Relaxed structures: amorphous As32Ge25Se43

A learned potential made each cell by melting and quenching, and DFT then relaxed it at 0 K.

A cell of the glass, with its volume free (As32Ge25Se43), relaxed in r2SCAN+rVV10:
100
Lattice="13.9224 0 0 0 13.9224 0 0 0 13.9224" pbc="T T T"
Ge 4.1 1.969 0.36
Ge 11.863 2.172 0.447
Ge 0.815 9.473 0.441
Se 1.9 4.583 0.666
As 8.255 10.968 0.691
As 11.549 4.707 0.822
As 11.339 8.036 0.753
As 11.65 11.93 1.087
Se 3.729 7.628 1.251
Se 7.679 7.517 1.467
Se 5.389 0.23 1.577
Ge 10.062 0.692 1.585
Se 13.569 1.459 2.022
As 12.569 9.801 1.956
Se 5.142 10.944 2.042
Ge 13.855 4.781 2.102
Se 8.298 2.124 2.22
Ge 3.398 5.528 2.365
As 9.53 12.244 2.435
Ge 9.734 4.047 2.485
As 3.669 12.831 2.547
Se 5.576 4.285 2.663
Ge 7.663 5.573 2.842
Se 0.291 7.002 3.046
Ge 4.002 9.111 3.041
Ge 11.691 1.225 3.498
Se 2.535 2.465 3.541
Se 2.025 10.273 3.749
As 0.705 3.852 4.29
Se 7.998 9.697 4.301
Ge 11.769 9.892 4.261
Se 11.061 3.447 4.43
As 1.988 5.974 4.407
Se 11.325 7.561 4.631
As 0.345 12.75 4.555
As 9.775 11.24 4.76
Se 4.935 7.983 4.906
As 4.461 12.889 4.97
Se 5.498 1.095 5.213
Se 7.823 6.029 5.229
Ge 9.143 7.976 5.444
Se 12.435 0.095 5.479
As 1.039 9.039 5.589
Ge 3.615 2.43 5.657
Ge 8.671 2.887 5.735
As 13.324 10.88 5.917
Se 8.893 0.431 5.992
As 4.472 9.934 6.247
Ge 2.248 13.137 6.203
Se 4.141 4.505 6.594
Se 2.13 1.377 7.183
Ge 6.482 3.83 7.295
Se 6.797 12.014 7.277
As 2.523 9.239 7.589
Se 12.866 6.796 7.703
Se 9.794 3.716 7.78
Se 9.318 8.518 7.763
As 11.713 8.931 7.922
As 10.029 13.494 7.906
As 6.267 9.76 7.967
Ge 2.2 11.621 8.233
Se 6.137 1.858 8.753
Se 12.936 2.014 8.799
Se 6.821 5.862 8.849
Ge 10.527 1.793 8.92
As 1.719 4.753 9.022
Se 0.023 11.887 9.165
As 7.882 13.061 9.183
Se 3.433 6.353 9.574
As 4.111 12.431 9.686
Ge 13.86 6.335 9.808
Ge 9.323 5.842 9.878
As 4.787 10.069 9.969
Se 11.471 9.206 10.305
As 8.619 10.94 10.251
As 2.647 1.515 10.496
Ge 5.235 5.092 10.51
Ge 4.903 2.613 10.572
Se 1.206 8.218 10.72
Ge 13.65 10.093 10.74
Ge 13.274 3.039 10.902
As 8.222 3.82 11.058
Se 9.744 1.962 11.207
As 1.671 3.67 11.247
Se 12.235 5.18 11.24
Se 6.578 10.518 11.588
Se 8.893 7.606 11.714
As 9.892 12.396 11.781
As 6.178 13.222 11.845
As 3.831 12.335 12.229
Se 12.956 1.274 12.446
Se 5.97 1.818 12.586
Se 5.288 6.25 12.595
Se 2.559 0.423 12.69
Se 13.814 11.27 12.762
Ge 7.598 6.417 13.236
Se 8.531 4.252 13.418
As 10.399 10.534 13.402
As 8.16 13.167 13.431
Se 13.319 7.6 13.484

A cell of the glass, with its volume free (As32Ge25Se43), relaxed in r2SCAN+rVV10:
100
Lattice="14.0059 0 0 0 14.0059 0 0 0 14.0059" pbc="T T T"
As 2.03 0.015 0.141
As 8.53 0.398 0.162
Ge 6.121 5.663 0.425
Se 2.843 11.768 0.571
Se 13.118 2.431 0.95
Se 2.152 5.843 0.92
As 11.044 9.349 0.919
Ge 13.694 0.099 1.101
As 9.281 11.204 1.065
As 8.391 5.846 1.425
Se 5.421 0.343 1.539
Se 4.178 8.768 1.463
Se 13.065 10.496 1.617
Se 9.012 3.633 1.898
As 7.647 9.52 1.902
Ge 4.313 6.373 1.974
Ge 4.458 12.305 2.286
Se 2.626 2.111 2.392
As 0.513 3.258 2.728
Se 13.007 7.005 2.665
Ge 1.436 6.905 2.898
Se 9.859 12.365 3.08
As 6.935 0.83 3.321
As 2.623 9.076 3.253
As 6.103 10.751 3.361
Se 13.484 13.428 3.383
Ge 12.7 9.193 3.59
As 9.012 8.358 3.689
Se 5.332 3.68 3.901
Ge 7.634 12.569 4.026
As 5.767 7.337 4.177
Ge 13.718 1.588 4.333
Se 3.267 12.619 4.354
Ge 3.143 0.982 4.463
As 1.976 5.241 4.664
As 10.662 9.728 4.915
Se 11.418 1.932 5.02
As 10.32 5.615 5.017
As 5.45 1.636 5.152
As 13.573 5.459 5.192
As 3.94 8.467 5.332
Se 0.332 9.458 5.287
Ge 5.978 5.298 5.465
As 7.605 8.337 5.735
Se 1.419 1.521 6.052
As 8.22 5.961 6.236
Ge 11.182 7.657 6.219
Se 8.026 12.571 6.355
Ge 11.194 3.845 6.516
As 2.637 6.71 6.491
Se 12.046 12.656 6.486
As 13.613 7.514 6.55
Ge 5.956 11.148 6.739
Se 13.301 4.425 7.43
Ge 4.45 5.268 7.409
Ge 12.765 0.872 7.597
Se 4.56 13.117 7.826
As 12.618 10.863 8.083
Se 9.655 3.105 8.16
As 4.701 2.92 8.33
Ge 6.432 0.783 8.37
Ge 8.238 5.017 8.564
Ge 10.75 8.01 8.643
Se 6.739 9.936 8.745
As 10.875 13.566 8.703
Se 10.343 10.351 8.841
Se 0.6 13.691 8.929
Se 2.469 10.696 9.085
Se 5.014 6.454 9.349
Se 12.974 7.674 9.61
Se 9.077 6.886 9.85
As 12.682 12.448 9.977
As 3.856 12.493 10.047
Ge 6.205 4.355 10.073
As 3.432 2.403 10.345
Se 1.403 5.638 10.252
As 2.493 8.831 10.608
Ge 5.649 10.856 10.594
Ge 1.056 1.43 10.69
Se 12.913 2.594 10.695
Se 6.009 0.676 10.931
Se 9.908 0.523 10.994
As 3.23 4.56 11.466
Ge 13.989 4.456 11.739
Ge 7.848 13.618 11.934
Ge 12.952 8.042 11.964
Se 4.404 9.298 11.963
Se 1.197 13.417 11.999
Se 9.179 3.879 12.162
Se 7.372 11.31 12.241
Se 6.888 6.93 12.51
Se 0.924 9.254 12.5
Se 11.091 9.462 12.523
Se 1.711 3.274 12.944
As 9.127 6.136 13.028
Se 12.629 5.881 13.053
As 10.779 1.019 13.234
Se 11.975 13.024 13.808
Ge 8.007 2.773 13.921
Se 5.713 3.37 13.873

A cell of the glass, with its volume free (As32Ge25Se43), relaxed in r2SCAN+rVV10:
100
Lattice="14.084 0 0 0 14.084 0 0 0 14.084" pbc="T T T"
As 4.999 2.589 0.295
As 6.927 1.101 0.731
As 5.761 13.026 0.773
Se 2.278 4.797 0.982
Ge 3.7 6.725 1.105
Se 12.808 11.502 1.116
Ge 12.543 3.756 1.365
As 1.834 8.318 1.356
Ge 3.425 10.146 1.417
As 2.19 12.273 1.415
Se 10.182 3.404 1.625
As 3.44 1.803 2.021
Se 10.55 8.338 2.039
Ge 6.476 9.558 2.092
Se 13.618 1.88 2.335
Se 8.153 11.327 2.35
As 6.31 4.228 2.535
As 4.042 13.525 2.452
Se 13.012 5.664 2.693
As 7.366 7.389 2.7
As 10.287 1.311 2.893
Ge 1.267 5.35 3.131
As 5.155 6.336 3.109
As 6.751 0.865 3.237
Ge 10.012 10.22 3.334
As 11.856 11.884 3.337
Se 4.629 10.17 3.475
As 5.025 2.528 3.824
As 8.215 4.466 4.085
Se 2.012 7.422 4.066
As 12.149 2.223 4.246
As 8.518 2.046 4.458
As 13.573 10.553 4.631
Se 2.072 3.941 4.78
Se 12.911 8.25 4.943
Ge 7.629 7.525 5.322
Ge 3.642 5.978 5.391
As 13.354 0.411 5.48
Se 9.825 13.166 5.451
Se 9.346 9.588 5.563
Se 6.133 12.395 5.569
Se 2.947 0.387 6.024
Se 10.799 5.881 6.064
Se 7.025 4.642 6.217
Se 5.512 8.386 6.175
As 11.157 8.242 6.637
Se 2.925 10.666 6.636
As 12.764 11.022 6.906
Ge 4.229 12.698 7.023
Ge 7.963 12.969 6.999
As 11.714 13.367 6.977
Se 13.774 2.112 7.159
Ge 8.87 5.644 7.452
Se 1.786 6.546 7.538
Se 7.367 1.272 7.635
Ge 1.899 1.531 7.833
Se 3.547 3.23 8.087
As 0.999 11.009 8.07
As 9.616 2.092 8.327
Se 8.54 7.698 8.572
Ge 6.002 8.09 8.609
Ge 1.328 8.602 8.759
Ge 8.389 11.407 8.942
Ge 3.23 5.376 9.116
Se 5.551 5.67 9.175
As 8.91 4.148 9.449
Se 6.073 10.896 9.465
As 4.621 12.838 9.476
Ge 6.385 0.479 9.729
Se 1.689 0.2 9.812
Se 13.568 7.534 9.803
Se 11.261 4.305 9.981
Se 3.365 8.994 9.973
Se 10.842 10.257 10.229
Ge 9.928 0.887 10.502
Se 12.077 13.984 10.476
Se 8.231 13.235 10.737
Se 6.037 2.381 11.018
Ge 12.741 9.205 11.209
Se 2.333 5.397 11.31
As 2.048 1.922 11.485
Ge 9.907 7.262 11.58
Se 13.963 11.166 11.73
Ge 11.719 11.978 11.687
Ge 3.174 7.572 11.901
Ge 10.812 3.923 12.324
Ge 4.316 1.378 12.384
Se 9.624 1.874 12.618
As 4.7 13.059 12.649
Se 8.362 8.89 12.751
Se 1.55 8.821 13.044
Se 13.059 4.015 13.14
As 2.318 12.641 13.093
Se 9.288 5.482 13.184
Se 12.075 8.002 13.154
Se 1.145 0.713 13.311
As 5.171 7.302 13.299
As 5.337 9.745 13.936
Ge 10.275 9.428 13.984
As 10.727 11.872 14.027

A cell of the glass, with its volume free (As32Ge25Se43), relaxed in r2SCAN+rVV10:
100
Lattice="14.1468 0 0 0 14.1468 0 0 0 14.1468" pbc="T T T"
Ge 9.802 8.03 0.231
Ge 13.413 9.433 0.253
Se 1.36 3.068 0.759
Ge 2.084 7.472 0.807
As 4.464 10.993 0.796
Ge 8.251 2.002 0.996
Se 6 2.796 1.066
As 8.752 13.79 1.333
Se 4.384 8.613 1.403
Se 9.804 3.379 2.209
As 12.667 1.057 2.268
As 6.741 11.046 2.264
Se 0.156 13.48 2.405
Se 0.14 9.446 2.49
Se 13.169 5.57 2.562
As 10.536 8.704 2.724
Se 3.444 11.94 2.712
Ge 0.987 4.242 2.761
As 6.801 13.508 2.775
Ge 10.56 14.029 2.983
Se 3.064 5.327 3.193
As 9.408 6.652 3.339
Se 11.142 11.779 3.314
Ge 9.1 10.484 3.686
Ge 4.462 8.704 3.866
As 5.899 6.713 4.001
Ge 12.631 8.801 4.122
As 5.146 11.057 4.204
Ge 9.065 2.776 4.438
Se 6.686 2.925 4.52
As 12.812 2.055 4.567
Se 0.966 2.745 4.576
As 1.09 13.628 4.657
As 13.274 6.471 4.788
As 2.343 8.183 5.075
As 1.023 11.175 5.082
As 7.754 13.307 5.1
As 9.784 0.541 5.199
Ge 10.874 6.19 5.207
As 7.928 7.2 5.268
As 2.759 5.762 5.568
As 12.805 10.721 5.722
Se 13.267 0.085 5.861
As 8.733 9.405 5.959
Ge 6.574 1.117 6.087
Se 5.079 5.828 6.081
Se 10.126 4.114 6.153
Se 4.181 0.844 6.428
Se 10.621 8.079 6.745
Se 5.491 9.592 7.098
As 3.132 9.117 7.258
As 1.896 11.266 7.438
Ge 13.877 10.129 7.829
Se 7.845 1.818 7.985
Se 13.931 7.766 8.109
Se 13.853 4.192 8.161
Se 9.943 13.013 8.452
Ge 3.875 0.341 8.716
Ge 9.692 10.521 8.655
Se 3.326 5.457 8.855
Se 7.461 6.715 8.937
As 7.768 13.739 8.98
Se 1.531 0.698 9.086
As 12.468 2.557 9.245
Ge 6.389 8.818 9.199
Se 11.132 5.993 9.394
Ge 2.954 7.742 9.428
As 10.308 3.748 9.61
As 13.048 11.695 9.594
Se 4.408 12.338 9.579
Ge 1.145 5.139 9.85
Se 7.699 10.545 10.108
Se 5.071 1.64 10.318
As 9.357 7.322 10.3
As 0.662 7.586 10.365
Se 11.534 10.109 10.65
Se 4.6 8.75 10.785
Se 0.888 11.338 10.869
Ge 1.306 13.663 11.17
Ge 8.175 0.164 11.473
Ge 13.444 2.585 11.526
Ge 4.787 13.716 11.493
As 1.578 3.467 11.558
Ge 10.133 4.011 12.032
Se 10.368 13.688 12.137
Se 13.566 0.343 12.286
Ge 9.139 6.225 12.558
Ge 10.727 11.351 12.611
As 8.337 2.426 12.694
Se 6.605 13.101 12.843
As 6.12 3.591 12.904
Se 2.921 13.823 12.908
Se 6.83 5.877 13.121
Se 3.292 5.987 13.225
Se 12.057 3.419 13.286
As 1.135 5.005 13.427
Se 1.392 9.246 13.367
Se 12.056 7.735 13.48
Se 8.912 10.218 13.513
Se 12.576 11.652 14.053

A cell of the glass, with its volume free (As32Ge25Se43), relaxed in r2SCAN+rVV10:
100
Lattice="14.1527 0 0 0 14.1527 0 0 0 14.1527" pbc="T T T"
Se 11.263 0.937 0.124
Se 1.485 10.238 0.068
Se 12.791 4.287 0.784
Ge 8.807 1.043 0.91
Se 5.146 1.116 0.85
As 9.968 10.23 1.001
Ge 3.709 4.848 1.113
As 7.737 9.146 1.137
As 9.103 7.054 1.151
Se 5.082 11.95 1.373
Se 9.129 3.526 1.475
Ge 1.917 1.858 1.58
Se 2.683 6.897 1.673
Ge 13.004 12.698 1.662
Se 12.88 8.098 1.788
As 0.929 11.394 2.068
Ge 13.677 0.915 2.266
Ge 11.345 3.672 2.515
Ge 10.846 7.39 2.909
Se 4.581 3.88 3.101
Ge 13.477 9.888 3.249
Ge 5.174 10.772 3.423
Se 6.176 7.184 3.598
Ge 3.829 7.558 3.649
As 7.204 9.356 3.594
Se 11.913 11.702 3.551
Se 11.863 1.707 3.734
Se 3.081 9.769 3.911
Se 11.357 5.36 4.134
Se 1.052 14.099 4.084
Se 0.591 3.91 4.156
Se 8.009 2.501 4.409
Se 10.103 8.762 4.633
Ge 2.876 4.366 4.688
Se 5.394 12.696 4.825
As 8.123 4.752 5.218
Se 14.097 8.75 5.213
Ge 1.137 1.918 5.32
Se 3.034 6.503 5.636
Se 3.221 2.605 6.253
Ge 11.919 8.089 6.311
As 0.639 11.96 6.27
As 8.116 1.196 6.382
As 6.281 4.67 6.885
Se 8.204 11.161 6.922
Ge 5.905 11.65 6.907
As 12.839 13.39 6.931
As 9.813 4.663 7.035
Se 4.622 9.65 7.215
As 10.159 2.243 7.259
As 2.559 13.208 7.272
Se 13.888 1.48 7.357
Se 11.352 10.297 7.457
As 6.282 2.291 7.619
As 6.381 8.156 7.953
As 0.933 10.282 8.087
Se 5.436 13.346 8.53
As 13.697 7.192 8.557
As 1.699 0.906 8.706
As 7.981 5.184 8.674
As 8.167 9.681 8.771
Se 12.856 4.964 8.856
Ge 2.132 7.069 8.874
Ge 12.949 10.769 9.12
As 2.33 11.825 9.368
As 12.66 13.171 9.377
Se 9.325 13.806 9.499
As 9.67 2.07 9.644
As 7.384 3.001 9.696
Se 5.571 7.322 10.041
Se 2.286 4.875 10.269
As 7.092 13.403 10.294
As 0.722 13.518 10.365
Se 10.388 7.057 10.501
Ge 12.677 7.74 10.71
As 7.274 10.984 10.729
Ge 14.129 4.563 10.806
Se 2.064 8.622 10.829
Ge 4.535 9.441 10.784
As 9.696 10.859 11.274
Se 12.841 9.978 11.435
Se 4.374 1.834 11.552
Se 13.472 2.45 11.673
As 9.043 8.515 11.891
Se 4.259 12.32 12.171
Ge 2.325 6.631 12.303
Se 13.767 6.331 12.437
Se 8.079 2.007 12.78
Ge 11.66 3.125 13.13
Ge 3.746 0.211 13.231
Ge 9.313 4.256 13.175
Se 4.849 8.747 13.18
Ge 5.756 2.637 13.301
As 9.576 11.997 13.481
As 11.92 12.841 13.47
As 10.631 8.309 13.762
Se 5.712 4.948 13.853
Ge 3.827 10.714 13.935
Se 1.537 0.137 13.966
Se 2.06 3.741 14.052

A cell of the glass, with its volume free (As32Ge25Se43), relaxed in r2SCAN+rVV10:
100
Lattice="14.0005 0 0 0 14.0005 0 0 0 14.0005" pbc="T T T"
As 3.699 7.006 0.141
As 5.278 8.889 0.091
Se 9.574 6.429 0.42
Ge 3.471 10.46 0.619
As 9.75 1.023 0.748
Se 11.579 9.696 0.722
As 6.088 1.82 0.767
Ge 4.667 3.795 0.785
Se 2.957 13.992 0.84
Ge 1.535 1.988 0.875
Ge 8.234 3.073 1.035
Se 1.286 9.472 0.963
Se 11.951 3.979 1.266
Ge 6.501 12.099 2.016
Se 8.241 10.432 2.149
Se 13.603 12.884 2.183
As 11.562 1.853 2.296
Se 0.878 6.218 2.678
As 4.282 11.298 2.776
Se 4.436 4.871 2.927
As 9.459 13.888 2.961
Ge 12.728 5.271 3.081
Se 11.309 7.188 3.053
Se 1.237 2.337 3.201
As 3.365 13.544 3.208
As 6.096 1.849 3.258
Ge 2.21 4.487 3.617
As 8.029 3.449 3.713
As 7.179 13.697 3.746
Se 7.784 7.098 3.943
As 5.903 8.595 3.859
Ge 1.171 12.544 3.878
Se 11.584 11.498 4.182
As 9.942 1.941 4.265
Se 1.41 10.173 4.412
Se 12.481 4.116 5.13
Ge 11.743 7.897 5.242
As 13.152 9.981 5.194
Se 6.633 10.429 5.339
Se 4.542 7.238 5.353
Se 0.068 13.644 5.667
Ge 6.658 6.17 5.838
As 9.976 11.325 5.908
As 1.773 4.43 6.048
As 7.005 3.698 6.165
As 9.891 8.876 6.407
Se 3.85 13.414 6.366
Ge 12.805 6.052 6.503
As 1.151 6.751 6.497
As 3.995 4.335 7.075
Se 8.031 0.342 7.244
Se 9.175 4.08 7.163
Ge 1.693 13.962 7.414
Ge 6.422 9.532 7.511
As 13.377 10.471 7.571
Se 11.796 1.315 7.864
Se 7.228 7.302 7.926
Ge 1.134 2.388 7.999
As 11.356 11.748 7.982
Ge 9.549 1.947 8.193
Se 4.178 9.777 8.219
As 11.359 9.263 8.383
Ge 4.04 12.145 8.373
As 3.827 6.389 8.512
Se 3.515 2.575 8.595
Se 11.897 5.395 8.597
Se 8.085 10.702 8.81
As 1.435 6.816 8.918
Se 1.869 12.314 9.236
Ge 7.562 13.018 9.178
As 6.747 4.789 9.752
Ge 13.908 5.061 9.911
Se 5.373 13.211 10.033
Ge 12.1 1.322 10.373
Se 0.37 2.684 10.449
Ge 8.991 2.044 10.601
Se 4.517 5.449 10.612
Se 13.224 13.097 10.942
Se 6.718 2.667 10.96
Se 8.981 13.621 11.045
Se 8.161 6.207 11.091
As 11.859 7.629 11.22
Se 13.245 9.714 11.266
As 11.426 11.584 11.354
As 4.665 9.342 11.69
As 2.875 7.556 11.795
Se 10.471 3.337 11.908
Se 13.315 5.956 12.117
Se 8.615 9.474 12.231
As 3.087 11.279 12.293
Ge 1.441 9.461 12.586
Ge 8.663 4.719 12.953
Ge 10.432 8.233 13.19
Se 13.776 1.207 13.559
Se 2.606 3.641 13.606
Se 5.623 5.593 13.599
Se 6.83 12.635 13.699
Ge 8.719 11.168 13.907
As 11.095 11.902 13.88
Ge 0.693 12.893 13.954
